Relaxed point defects in HfNiBi (Pmma)

Each is one defect in a periodic cell, named by the atoms that it adds and removes. Nearby atoms may have rearranged, and its site needn't be the most stable one. Unless it was free, the lattice is the bulk crystal's, which may come from another functional.

One Hf vacancy (Bi16Hf15Ni16), relaxed in r2SCAN+rVV10:
47
Lattice="-8.0183 -6.4731 0 8.0183 -6.4731 0 0 6.4731 10.0786" pbc="T T T"
Ni -1.009 -11.456 0.672
Ni -0.983 -8.086 0.723
Ni 2.988 -8.086 0.723
Ni -5.004 -7.963 0.672
Ni -5.004 -4.983 0.672
Ni -0.983 -4.86 0.723
Ni 2.988 -4.86 0.723
Ni -1.009 -1.49 0.672
Hf 1.002 -9.817 1.352
Hf -2.979 -6.473 1.358
Hf 4.984 -6.473 1.358
Hf -3.007 -3.237 1.406
Hf 5.011 -3.237 1.406
Hf 1.002 -3.129 1.352
Hf 1.002 -6.473 1.495
Bi -5.064 -4.85 3.338
Bi 7.069 -4.85 3.338
Bi -0.949 -1.623 3.338
Bi 2.954 -1.623 3.338
Bi -1.019 -8.138 3.427
Bi 3.023 -8.138 3.427
Bi -1.019 -4.808 3.427
Bi 3.023 -4.808 3.427
Bi 1.002 -4.883 6.697
Bi -3.083 -4.813 6.658
Bi -2.931 -1.66 6.658
Bi 4.936 -1.66 6.658
Bi -7.016 -1.59 6.697
Bi 1.002 -1.612 6.697
Bi 1.002 1.612 6.697
Bi -2.931 1.66 6.658
Hf -1.173 -6.473 8.592
Hf -4.841 0 8.592
Hf -0.872 -3.263 8.737
Hf 2.877 -3.263 8.737
Hf -1.087 0 8.721
Hf 3.091 0 8.721
Hf -0.872 3.263 8.737
Hf 2.877 3.263 8.737
Ni 1.002 -5.125 9.403
Ni -2.984 -1.766 9.37
Ni 4.988 -1.766 9.37
Ni 1.002 -1.46 9.4
Ni 1.002 1.46 9.4
Ni -2.984 1.766 9.37
Ni 4.988 1.766 9.37
Ni 1.002 5.125 9.403

One Ni vacancy (Bi16Hf16Ni15), relaxed in r2SCAN+rVV10:
47
Lattice="-8.0183 -6.4731 0 8.0183 -6.4731 0 0 6.4731 10.0786" pbc="T T T"
Ni -1.029 -11.328 0.692
Ni -5.003 -8.065 0.694
Ni -1.011 -8.118 0.694
Ni 3.015 -8.118 0.694
Ni -4.985 -4.855 0.692
Ni -0.915 -4.855 0.65
Ni 2.919 -4.855 0.65
Ni -1.011 -1.592 0.694
Hf 1.002 -9.728 1.391
Hf -2.983 -6.472 1.377
Hf 1.002 -6.498 1.357
Hf 4.988 -6.472 1.377
Hf -2.983 -3.238 1.377
Hf 1.002 -3.212 1.357
Hf 4.988 -3.238 1.377
Hf 1.002 0.018 1.391
Bi -0.989 -8.091 3.395
Bi 2.993 -8.091 3.395
Bi -5.027 -4.855 3.405
Bi -1.001 -4.855 3.391
Bi 3.005 -4.855 3.391
Bi 7.032 -4.855 3.405
Bi -0.989 -1.618 3.395
Bi 2.993 -1.618 3.395
Bi -3.03 -4.855 6.681
Bi 1.002 -4.855 6.667
Bi -7.016 -1.612 6.672
Bi -3.007 -1.618 6.675
Bi 1.002 -1.625 6.672
Bi 5.011 -1.618 6.675
Bi -2.984 1.618 6.681
Bi 1.002 1.618 6.764
Hf -1.026 -6.457 8.671
Hf -1.026 -3.253 8.671
Hf 3.031 -3.253 8.671
Hf -5.065 -3.228 8.708
Hf -4.987 0.016 8.671
Hf -0.949 -0.008 8.708
Hf 2.954 -0.008 8.708
Hf -0.949 3.245 8.708
Ni 1.002 -4.855 9.382
Ni 1.002 -1.701 9.378
Ni -3.007 -1.618 9.36
Ni 5.011 -1.618 9.36
Ni -2.96 1.618 9.386
Ni 4.965 1.618 9.386
Ni 1.002 4.937 9.378

One Bi vacancy (Bi15Hf16Ni16), relaxed in r2SCAN+rVV10:
47
Lattice="-8.0183 -6.4731 0 8.0183 -6.4731 0 0 6.4731 10.0786" pbc="T T T"
Ni -0.979 -11.396 0.675
Ni -5.008 -8.064 0.653
Ni -0.979 -8.033 0.674
Ni 2.984 -8.033 0.674
Ni -5.035 -4.923 0.675
Ni -1.005 -4.892 0.654
Ni 3.01 -4.892 0.654
Ni -1.005 -1.591 0.653
Hf 1.002 -6.449 1.29
Hf 1.002 -3.242 1.331
Hf 1.002 -0.034 1.292
Hf 1.002 -9.714 1.371
Hf -3.007 -6.478 1.443
Hf 5.012 -6.478 1.443
Hf -3.058 -3.242 1.356
Hf 5.063 -3.242 1.356
Bi -0.969 -8.102 3.387
Bi 2.974 -8.102 3.387
Bi -5.044 -4.853 3.386
Bi 7.049 -4.853 3.386
Bi -1.001 -4.839 3.355
Bi 3.006 -4.839 3.355
Bi -1 -1.647 3.354
Bi 3.005 -1.647 3.354
Bi 1.002 -4.768 6.63
Bi 1.002 -1.714 6.629
Bi -2.97 -4.881 6.651
Bi -2.979 -1.605 6.65
Bi 4.984 -1.605 6.65
Bi -3.043 1.592 6.651
Bi 1.002 3.237 6.853
Hf -0.853 -6.508 8.635
Hf -5.16 -0.035 8.635
Hf -0.856 0.025 8.634
Hf 2.86 0.025 8.634
Hf -4.719 -3.242 8.749
Hf -1.127 -3.242 8.712
Hf 3.132 -3.242 8.712
Hf -1.295 3.231 8.749
Ni 1.002 1.819 9.235
Ni 1.002 4.643 9.238
Ni 1.002 -4.75 9.316
Ni 1.002 -1.73 9.314
Ni -2.974 -1.395 9.361
Ni 4.978 -1.395 9.361
Ni -3.041 1.385 9.362
Ni 5.046 1.385 9.362
